Relaxed surfaces of Co2MgGa4Ge (P2)

Miller indices refer to the conventional cell with roughly a = 6.7 Å, b = 6.1 Å, c = 6.2 Å, beta = 90.7°. A slab's termination, or an adsorbate's site, needn't be the most stable one. Unless it was free, the lattice is the bulk crystal's, which may come from another functional.

A (111) slab (8 Co, 16 Ga, 4 Ge and 4 Mg atoms), relaxed in RPBE with the first 15 atoms held:
32
Lattice="8.8658 0 0 4.3122 8.0854 0 0 0 20.9661" pbc="T T F"
Ga 0.578 0.825 8.952
Mg 6.74 1.963 9.149
Co 10.45 3.138 9.079
Ga 4.529 6.043 9.093
Co 3.028 0.787 9.22
Ge 4.02 3.094 9.264
Co 5.947 4.346 9.894
Ga 8.441 4.187 10.028
Ga 7.163 6.591 10.118
Ge 11.625 7.707 10.848
Ga 4.544 0.726 11.004
Mg 11.193 4.803 10.953
Ga 1.866 1.878 11.179
Ga 6.243 2.939 11.887
Ga 4.957 5.36 11.978
Ge 2.567 2.076 7.026
Mg 6.524 7.364 7.121
Ga 8.808 2.974 7.219
Ga 6.905 4.725 7.561
Ga 10.663 5.379 8.222
Ga 9.325 7.85 8.298
Co 11.669 7.534 8.655
Co 7.437 5.172 12.012
Co 6.183 0.67 12.669
Ga 9.355 6.489 12.799
Co 11.885 6.506 12.828
Ga 8.726 3.532 13.114
Mg 6.429 7.409 13.155
Ge 8.475 0.704 13.446
Co 1.679 2.003 13.463
Ga 4.048 1.5 13.635
Ga 2.57 4.252 13.715

A (111) slab (8 Co, 16 Ga, 4 Ge and 4 Mg atoms), relaxed in RPBE with the first 16 atoms held:
32
Lattice="8.8658 0 0 4.3122 8.0854 0 0 0 20.9661" pbc="T T F"
Ge 2.567 2.076 5.776
Mg 6.524 7.364 5.871
Ga 8.808 2.974 5.969
Ga 6.905 4.725 6.311
Ga 10.663 5.379 6.972
Ga 9.325 7.85 7.048
Co 11.669 7.534 7.405
Ga 0.578 0.825 7.702
Co 10.45 3.138 7.829
Ga 4.529 6.043 7.843
Mg 6.74 1.963 7.899
Co 3.028 0.787 7.97
Ge 4.02 3.094 8.014
Co 5.947 4.346 8.644
Ga 8.441 4.187 8.778
Ga 7.163 6.591 8.868
Ge 11.537 7.649 9.649
Ga 4.498 0.693 9.81
Mg 11.125 4.785 9.777
Ga 1.886 1.905 9.928
Ga 6.427 2.977 10.774
Co 7.502 5.21 10.792
Ga 5.044 5.415 10.834
Co 6.21 0.696 11.455
Ga 9.405 6.518 11.631
Co 11.932 6.525 11.637
Ga 8.84 3.611 11.916
Mg 6.51 7.475 11.943
Ge 8.521 0.735 12.203
Co 1.742 2.044 12.219
Ga 4.112 1.572 12.411
Ga 2.667 4.277 12.52

A (111) slab (8 Co, 16 Ga, 4 Ge and 4 Mg atoms), relaxed in RPBE with the first 16 atoms held:
32
Lattice="8.8658 0 0 4.3122 8.0854 0 0 0 20.9661" pbc="T T F"
Ga 2.57 4.252 6.001
Ga 4.048 1.5 6.081
Ge 8.475 0.704 6.27
Co 1.679 2.003 6.253
Ga 8.726 3.532 6.602
Mg 6.429 7.409 6.561
Ga 9.355 6.489 6.917
Co 11.885 6.506 6.888
Co 6.183 0.67 7.047
Co 7.437 5.172 7.704
Ga 4.957 5.36 7.738
Ga 6.243 2.939 7.829
Ga 1.866 1.878 8.537
Ga 4.544 0.726 8.712
Mg 11.193 4.803 8.763
Ge 11.625 7.707 8.868
Ga 7.042 6.655 9.548
Ga 8.458 4.064 9.625
Co 5.894 4.306 9.876
Co 3.029 0.785 10.538
Ge 3.979 3.055 10.459
Co 10.464 3.139 10.638
Mg 6.724 2.001 10.946
Ga 0.552 0.791 10.976
Ga 4.601 5.98 11.001
Co 11.668 7.502 11.07
Ga 9.327 7.808 11.393
Ga 10.637 5.372 11.475
Ga 7.002 4.783 12.129
Ga 8.917 3.079 12.584
Ge 2.626 2.128 12.729
Mg 6.692 7.406 12.699

A (111) slab with H added as an adsorbate (8 Co, 16 Ga, 4 Ge, 1 H and 4 Mg atoms), relaxed in RPBE with the first 16 atoms held:
33
Lattice="8.8658 0 0 4.3122 8.0854 0 0 0 20.9661" pbc="T T F"
Ge 2.567 2.076 5.776
Mg 6.524 7.364 5.871
Ga 8.808 2.974 5.969
Ga 6.905 4.725 6.311
Ga 10.663 5.379 6.972
Ga 9.325 7.85 7.048
Co 11.669 7.534 7.405
Ga 0.578 0.825 7.702
Co 10.45 3.138 7.829
Ga 4.529 6.043 7.843
Mg 6.74 1.963 7.899
Co 3.028 0.787 7.97
Ge 4.02 3.094 8.014
Co 5.947 4.346 8.644
Ga 8.441 4.187 8.778
Ga 7.163 6.591 8.868
Ge 11.553 7.657 9.645
Ga 4.498 0.712 9.804
Mg 11.145 4.768 9.761
Ga 1.882 1.897 9.925
Ga 6.42 2.949 10.73
Ga 5.003 5.393 10.74
Co 7.468 5.222 10.894
Co 6.2 0.696 11.451
Ga 9.473 6.515 11.547
Co 11.96 6.51 11.616
Ga 8.873 3.547 11.83
Mg 6.445 7.483 11.883
Ge 8.501 0.71 12.234
Co 1.751 2.019 12.222
H 7.013 5.476 12.337
Ga 4.108 1.543 12.426
Ga 2.688 4.267 12.534

A (111) slab with H added as an adsorbate (8 Co, 16 Ga, 4 Ge, 1 H and 4 Mg atoms), relaxed in RPBE with the first 16 atoms held:
33
Lattice="8.8658 0 0 4.3122 8.0854 0 0 0 20.9661" pbc="T T F"
Ge 2.567 2.076 5.776
Mg 6.524 7.364 5.871
Ga 8.808 2.974 5.969
Ga 6.905 4.725 6.311
Ga 10.663 5.379 6.972
Ga 9.325 7.85 7.048
Co 11.669 7.534 7.405
Ga 0.578 0.825 7.702
Co 10.45 3.138 7.829
Ga 4.529 6.043 7.843
Mg 6.74 1.963 7.899
Co 3.028 0.787 7.97
Ge 4.02 3.094 8.014
Co 5.947 4.346 8.644
Ga 8.441 4.187 8.778
Ga 7.163 6.591 8.868
Ge 11.536 7.649 9.648
Ga 4.499 0.648 9.79
Mg 11.123 4.788 9.788
Ga 1.877 1.896 9.93
Ga 6.481 2.993 10.748
Co 7.542 5.225 10.797
Ga 5.062 5.412 10.839
Co 6.183 0.728 11.442
Ga 9.436 6.529 11.647
Co 11.956 6.532 11.64
Ga 8.871 3.603 11.939
Mg 6.525 7.49 11.937
Ge 8.48 0.744 12.138
Ga 4.168 1.761 12.311
Co 1.778 1.996 12.27
Ga 2.654 4.311 12.57
H 2.183 0.961 13.38

A (111) slab with H added as an adsorbate (8 Co, 16 Ga, 4 Ge, 1 H and 4 Mg atoms), relaxed in RPBE with the first 16 atoms held:
33
Lattice="8.8658 0 0 4.3122 8.0854 0 0 0 20.9661" pbc="T T F"
Ga 2.57 4.252 6.001
Ga 4.048 1.5 6.081
Ge 8.475 0.704 6.27
Co 1.679 2.003 6.253
Ga 8.726 3.532 6.602
Mg 6.429 7.409 6.561
Ga 9.355 6.489 6.917
Co 11.885 6.506 6.888
Co 6.183 0.67 7.047
Co 7.437 5.172 7.704
Ga 4.957 5.36 7.738
Ga 6.243 2.939 7.829
Ga 1.866 1.878 8.537
Ga 4.544 0.726 8.712
Mg 11.193 4.803 8.763
Ge 11.625 7.707 8.868
Ga 6.973 6.655 9.528
Ga 8.448 4.095 9.651
Co 5.873 4.316 9.881
Co 3.038 0.765 10.538
Ge 3.979 3.039 10.479
Co 10.46 3.11 10.63
Ga 0.58 0.773 10.919
Mg 6.687 1.999 10.904
Ga 4.562 5.972 11.042
Co 11.628 7.547 11.118
Ga 9.223 7.564 11.298
Ga 10.676 5.334 11.501
Ga 7.007 4.831 12.139
H 6.824 0.434 12.248
Ga 8.943 3.144 12.552
Ge 2.669 2.125 12.739
Mg 6.633 7.426 12.745
